Relaxed structures: I41md NbP(101) on P6/mmm LaGa2(10-11)

5 cells of NbP(101) on 4 of LaGa2(10-11), with [11-1] along [2-1-1-3]; the film is strained by +4.7% and −4.2% in the plane and −0.2% along its normal. The learned potential PET-MAD placed the film on the substrate, for up to three pairs of terminations. DFT then relaxed up to 6 Å on each side of the interface, with the rest of the substrate held and the rest of the film rigid, and the same atoms of each slab alone.

The interface (40 Ga, 20 La, 40 Nb and 40 P atoms), relaxed in r2SCAN+rVV10:
140
Lattice="2.1416 5.7984 0 -14.991 5.7984 0 0 0 40.32" pbc="T T F"
Ga -6.431 4.109 7.38
Ga -2.148 4.109 7.38
Ga -12.856 9.908 7.38
Ga -8.573 9.908 7.38
La -4.288 1.901 7.622
La -0.005 1.901 7.622
La -10.712 7.7 7.622
La -6.429 7.7 7.622
Ga -12.856 5.195 8.032
Ga -8.573 5.195 8.032
Ga -4.29 5.195 8.032
Ga -0.006 5.195 8.032
Ga -2.147 1.163 9.886
Ga -12.855 6.962 9.886
Ga -8.572 6.962 9.886
Ga -4.288 6.962 9.886
La -10.703 4.467 10.535
La -6.42 4.467 10.535
La -2.137 4.467 10.535
La -12.845 10.266 10.535
Ga -4.288 1.968 10.872
Ga -0.005 1.968 10.872
Ga -10.713 7.766 10.872
Ga -6.43 7.766 10.872
Ga -8.566 3.556 12.79
Ga -4.283 3.556 12.79
Ga 0 3.556 12.79
Ga -10.708 9.355 12.79
La -2.142 1.053 13.265
La -12.849 6.851 13.265
La -8.566 6.851 13.265
La -4.283 6.851 13.265
Ga -10.708 4.347 13.74
Ga -6.425 4.347 13.74
Ga -2.142 4.347 13.74
Ga -12.849 10.146 13.74
Ga -0.004 0.152 15.566
Ga -10.703 5.964 15.586
Ga -6.426 5.986 15.573
Ga -2.146 5.984 15.56
La -4.258 3.425 16.172
La -0.039 3.397 16.156
La -8.553 3.409 16.255
La -10.704 9.2 16.271
Ga -2.146 0.898 16.529
Ga -12.872 6.724 16.554
Ga -8.555 6.781 16.647
Ga -4.269 6.754 16.572
Ga -2.143 2.354 18.54
Ga -6.276 2.532 18.563
Ga -12.994 8.197 18.554
La -6.433 5.714 18.748
La -10.683 5.796 18.749
La -2.155 5.621 18.784
La -12.911 11.42 18.798
Ga -8.558 8.396 19.079
Ga -0.095 3.348 19.632
Ga -4.148 3.361 19.697
Ga -10.929 9.211 19.743
Ga -8.355 3.454 19.79
P -8.592 5.737 20.922
P -12.048 5.826 21.16
P -5.175 5.884 21.206
P -0.417 0.263 21.444
Nb -2.144 1.998 21.421
P -1.768 6.053 21.425
Nb -13.565 7.723 21.514
Nb -3.523 7.722 21.562
Nb -10.158 7.539 21.701
Nb -6.971 7.536 21.708
Nb -0.063 4.554 22.308
Nb -10.376 4.455 22.377
Nb -6.958 4.489 22.384
Nb -3.508 4.533 22.37
Nb -11.637 10.3 22.39
P -0.372 2.301 23.341
P -3.84 2.28 23.364
P -11.93 8.034 23.393
P -5.165 8.039 23.412
P -8.567 8.047 23.472
P -12.1 4.923 24.218
P -8.681 4.919 24.199
P -5.237 4.925 24.221
P -1.798 4.942 24.221
P 1.611 4.934 24.227
Nb -2.15 0.957 24.73
Nb -13.72 6.74 24.747
Nb -10.306 6.699 24.785
Nb -6.869 6.703 24.786
Nb -3.441 6.736 24.755
Nb -7.007 3.595 25.543
Nb -3.572 3.602 25.537
Nb -0.151 3.603 25.536
Nb -11.721 9.394 25.542
Nb -8.293 9.397 25.558
P -0.429 1.34 26.615
P -11.993 7.138 26.615
P -8.567 7.138 26.615
P -5.141 7.138 26.615
P -1.714 7.138 26.615
P -8.71 4.015 27.398
P -5.283 4.015 27.398
P -1.857 4.015 27.398
P -13.421 9.814 27.398
P -9.995 9.814 27.398
Nb -13.772 5.796 27.943
Nb -10.346 5.796 27.943
Nb -6.919 5.796 27.943
Nb -3.493 5.796 27.943
Nb -0.066 5.796 27.943
Nb -3.645 2.689 28.742
Nb -0.219 2.689 28.742
Nb -11.783 8.488 28.742
Nb -8.357 8.488 28.742
Nb -4.93 8.488 28.742
P -0.485 0.402 29.772
P -12.049 6.2 29.772
P -8.622 6.2 29.772
P -5.196 6.2 29.772
P -1.769 6.2 29.772
P -5.337 3.085 30.637
P -1.91 3.085 30.637
P -13.475 8.883 30.637
P -10.048 8.883 30.637
P -6.622 8.883 30.637
Nb -10.393 4.926 31.165
Nb -6.967 4.926 31.165
Nb -3.54 4.926 31.165
Nb -0.114 4.926 31.165
Nb -11.678 10.724 31.165
Nb -3.688 1.689 31.797
Nb -0.261 1.689 31.797
Nb -11.826 7.487 31.797
Nb -8.399 7.487 31.797
Nb -4.973 7.487 31.797
P -12.166 5.447 33.011
P -8.739 5.447 33.011
P -5.313 5.447 33.011
P -1.886 5.447 33.011
P 1.54 5.447 33.011

The strained slab of I41md NbP(101) alone (40 Nb and 40 P atoms), relaxed in r2SCAN+rVV10:
80
Lattice="2.1416 5.7984 0 -14.991 5.7984 0 0 0 25.6" pbc="T T F"
P -12.043 5.837 6.853
P -8.616 5.836 6.852
P -5.19 5.837 6.853
P -1.764 5.836 6.852
P 1.663 5.837 6.852
Nb -2.16 1.763 7.376
Nb -13.724 7.562 7.376
Nb -10.298 7.562 7.377
Nb -6.872 7.562 7.376
Nb -3.444 7.562 7.376
Nb -10.367 4.521 8.123
Nb -6.94 4.521 8.123
Nb -3.514 4.521 8.123
Nb -0.087 4.521 8.123
Nb -11.652 10.32 8.123
P -3.849 2.244 9.12
P -0.422 2.244 9.119
P -11.987 8.042 9.12
P -8.56 8.042 9.12
P -5.134 8.042 9.119
P -12.099 4.907 9.958
P -8.673 4.907 9.958
P -5.246 4.907 9.958
P -1.82 4.907 9.958
P 1.607 4.907 9.958
Nb -2.167 0.905 10.474
Nb -13.732 6.704 10.474
Nb -10.305 6.704 10.474
Nb -6.879 6.704 10.474
Nb -3.452 6.704 10.474
Nb -7.016 3.565 11.267
Nb -3.59 3.565 11.267
Nb -0.163 3.565 11.267
Nb -11.728 9.364 11.267
Nb -8.301 9.364 11.267
P -0.436 1.309 12.341
P -12.001 7.107 12.341
P -8.574 7.107 12.341
P -5.148 7.107 12.341
P -1.721 7.107 12.341
P -8.717 3.984 13.123
P -5.29 3.984 13.123
P -1.864 3.984 13.123
P -13.428 9.783 13.123
P -10.002 9.783 13.123
Nb -13.779 5.765 13.669
Nb -10.353 5.765 13.669
Nb -6.926 5.765 13.669
Nb -3.5 5.765 13.669
Nb -0.073 5.765 13.669
Nb -3.653 2.658 14.468
Nb -0.226 2.658 14.468
Nb -11.791 8.457 14.468
Nb -8.364 8.457 14.468
Nb -4.938 8.457 14.468
P -0.492 0.371 15.497
P -12.056 6.169 15.497
P -8.63 6.169 15.497
P -5.203 6.169 15.497
P -1.777 6.169 15.497
P -5.344 3.054 16.363
P -1.917 3.054 16.363
P -13.482 8.852 16.363
P -10.055 8.853 16.363
P -6.629 8.852 16.363
Nb -10.4 4.895 16.89
Nb -6.974 4.895 16.89
Nb -3.547 4.895 16.89
Nb -0.121 4.895 16.89
Nb -11.685 10.693 16.89
Nb -3.695 1.658 17.522
Nb -0.268 1.658 17.522
Nb -11.833 7.457 17.522
Nb -8.406 7.457 17.522
Nb -4.98 7.457 17.522
P -12.173 5.416 18.737
P -8.746 5.416 18.737
P -5.32 5.416 18.737
P -1.893 5.416 18.737
P 1.533 5.416 18.737

The interface (40 Ga, 20 La, 40 Nb and 40 P atoms), relaxed in r2SCAN+rVV10:
140
Lattice="2.1416 5.7984 0 -14.991 5.7984 0 0 0 38.4" pbc="T T F"
Ga -6.431 4.109 6.757
Ga -2.148 4.109 6.757
Ga -12.856 9.908 6.757
Ga -8.573 9.908 6.757
La -4.288 1.901 6.999
La -0.005 1.901 6.999
La -10.712 7.7 6.999
La -6.429 7.7 6.999
Ga -12.856 5.195 7.409
Ga -8.573 5.195 7.409
Ga -4.29 5.195 7.409
Ga -0.006 5.195 7.409
Ga -2.147 1.163 9.263
Ga -12.855 6.962 9.263
Ga -8.572 6.962 9.263
Ga -4.288 6.962 9.263
La -10.703 4.467 9.912
La -6.42 4.467 9.912
La -2.137 4.467 9.912
La -12.845 10.266 9.912
Ga -4.288 1.968 10.249
Ga -0.005 1.968 10.249
Ga -10.713 7.766 10.249
Ga -6.43 7.766 10.249
Ga -8.566 3.556 12.167
Ga -4.283 3.556 12.167
Ga 0 3.556 12.167
Ga -10.708 9.355 12.167
La -2.142 1.053 12.642
La -12.849 6.851 12.642
La -8.566 6.851 12.642
La -4.283 6.851 12.642
Ga -10.708 4.347 13.117
Ga -6.425 4.347 13.117
Ga -2.142 4.347 13.117
Ga -12.849 10.146 13.117
Ga 0.015 0.199 14.967
Ga -6.444 5.934 14.983
Ga -2.149 5.92 15.003
Ga -10.707 5.972 14.972
La -8.58 3.421 15.486
La -4.316 3.447 15.462
La 0.047 3.47 15.534
La -10.699 9.23 15.521
Ga -8.568 6.698 15.933
Ga -4.314 6.729 15.893
Ga -2.154 0.928 15.958
Ga -12.82 6.683 16.009
Ga -2.145 2.74 17.606
Ga -6.442 2.574 17.735
Ga -8.565 8.333 17.832
Ga -12.817 8.383 17.865
La -0.046 0.092 18.248
La -6.418 5.87 18.314
La -2.208 5.886 18.265
La -10.618 5.862 18.366
Ga -8.553 3.574 18.594
Ga -10.662 9.479 18.631
Ga -4.345 3.546 18.682
Ga -0.008 3.65 18.803
P -8.553 7.514 20.152
P -12.045 7.657 20.188
P -5.061 7.656 20.154
P -3.843 1.899 20.339
P -0.422 1.873 20.352
P -8.734 4.53 20.863
P -5.272 4.542 20.924
P -9.987 10.308 20.888
P -1.862 4.574 20.99
P 1.588 4.567 20.953
Nb -13.753 6.307 21.619
Nb -10.364 6.304 21.575
Nb -6.88 6.301 21.585
Nb -3.479 6.324 21.626
Nb -0.045 6.334 21.596
Nb -7.043 3.219 22.28
Nb -11.781 9.009 22.295
Nb -8.345 8.972 22.259
Nb -3.608 3.247 22.368
Nb -0.198 3.251 22.36
P -0.48 0.989 23.425
P -12.05 6.782 23.413
P -8.627 6.769 23.39
P -5.193 6.794 23.409
P -1.755 6.787 23.425
P -8.761 3.659 24.135
P -10.038 9.455 24.141
P -5.339 3.671 24.171
P -1.899 3.675 24.207
P -13.462 9.464 24.181
Nb -10.382 5.446 24.721
Nb -13.801 5.454 24.731
Nb -6.958 5.457 24.724
Nb -3.526 5.47 24.738
Nb -0.091 5.466 24.738
Nb -3.671 2.343 25.517
Nb -0.244 2.343 25.517
Nb -11.809 8.141 25.517
Nb -8.382 8.141 25.517
Nb -4.956 8.141 25.517
P -12.074 5.879 26.583
P -8.648 5.879 26.583
P -5.221 5.879 26.583
P -1.795 5.879 26.583
P 1.632 5.879 26.583
P -5.359 2.699 27.373
P -1.932 2.699 27.373
P -13.497 8.498 27.373
P -10.07 8.498 27.373
P -6.644 8.498 27.373
Nb -10.426 4.504 27.883
Nb -6.999 4.504 27.883
Nb -3.573 4.504 27.883
Nb -0.146 4.504 27.883
Nb -11.711 10.302 27.883
Nb -0.294 1.409 28.754
Nb -11.858 7.208 28.754
Nb -8.432 7.208 28.754
Nb -5.005 7.208 28.754
Nb -1.579 7.208 28.754
P -12.133 4.894 29.68
P -8.707 4.894 29.68
P -5.28 4.894 29.68
P -1.854 4.894 29.68
P 1.573 4.894 29.68
P -1.98 1.821 30.722
P -13.544 7.62 30.722
P -10.118 7.62 30.722
P -6.691 7.62 30.722
P -3.265 7.62 30.722
Nb -7.035 3.683 31.009
Nb -3.608 3.683 31.009
Nb -0.182 3.683 31.009
Nb -11.746 9.481 31.009
Nb -8.319 9.481 31.009
Nb -0.305 0.306 31.711
Nb -11.87 6.105 31.711
Nb -8.443 6.105 31.711
Nb -5.017 6.105 31.711
Nb -1.59 6.105 31.711

The strained slab of I41md NbP(101) alone (40 Nb and 40 P atoms), relaxed in r2SCAN+rVV10:
80
Lattice="2.1416 5.7984 0 -14.991 5.7984 0 0 0 25.6" pbc="T T F"
P -3.902 2.04 7.084
P -0.476 2.04 7.084
P -12.04 7.838 7.084
P -8.614 7.838 7.084
P -5.187 7.838 7.084
P -8.735 4.625 7.868
P -5.309 4.625 7.868
P -1.882 4.625 7.868
P 1.544 4.625 7.868
P -10.02 10.424 7.868
Nb -13.769 6.45 8.318
Nb -10.342 6.45 8.318
Nb -6.916 6.45 8.319
Nb -3.489 6.45 8.318
Nb -0.063 6.45 8.318
Nb -7.073 3.319 9.136
Nb -3.647 3.319 9.136
Nb -0.22 3.319 9.136
Nb -11.785 9.117 9.136
Nb -8.358 9.117 9.136
P -0.492 1.033 10.206
P -12.057 6.831 10.206
P -8.63 6.831 10.206
P -5.204 6.831 10.206
P -1.777 6.831 10.206
P -8.773 3.704 11.043
P -5.346 3.704 11.043
P -1.92 3.704 11.043
P -13.484 9.502 11.043
P -10.058 9.502 11.043
Nb -13.824 5.504 11.566
Nb -10.398 5.504 11.566
Nb -6.971 5.504 11.566
Nb -3.545 5.504 11.566
Nb -0.118 5.504 11.566
Nb -3.686 2.374 12.357
Nb -0.26 2.374 12.357
Nb -11.824 8.173 12.357
Nb -8.398 8.173 12.357
Nb -4.971 8.173 12.357
P -12.09 5.91 13.423
P -8.663 5.91 13.423
P -5.237 5.911 13.423
P -1.81 5.911 13.423
P 1.616 5.91 13.423
P -5.374 2.73 14.214
P -1.948 2.73 14.214
P -13.512 8.529 14.214
P -10.086 8.529 14.214
P -6.659 8.529 14.214
Nb -10.441 4.535 14.723
Nb -7.015 4.535 14.723
Nb -3.588 4.535 14.723
Nb -0.162 4.535 14.723
Nb -11.726 10.334 14.723
Nb -0.309 1.441 15.594
Nb -11.874 7.239 15.594
Nb -8.447 7.239 15.594
Nb -5.021 7.239 15.594
Nb -1.594 7.239 15.594
P -12.149 4.926 16.52
P -8.722 4.926 16.52
P -5.296 4.926 16.52
P -1.869 4.926 16.52
P 1.557 4.926 16.52
P -1.995 1.853 17.562
P -13.56 7.651 17.562
P -10.133 7.651 17.562
P -6.707 7.651 17.562
P -3.28 7.651 17.562
Nb -7.05 3.714 17.85
Nb -3.623 3.714 17.85
Nb -0.197 3.714 17.85
Nb -11.761 9.513 17.85
Nb -8.335 9.513 17.85
Nb -0.321 0.338 18.551
Nb -11.885 6.136 18.551
Nb -8.459 6.136 18.551
Nb -5.032 6.136 18.551
Nb -1.606 6.136 18.551
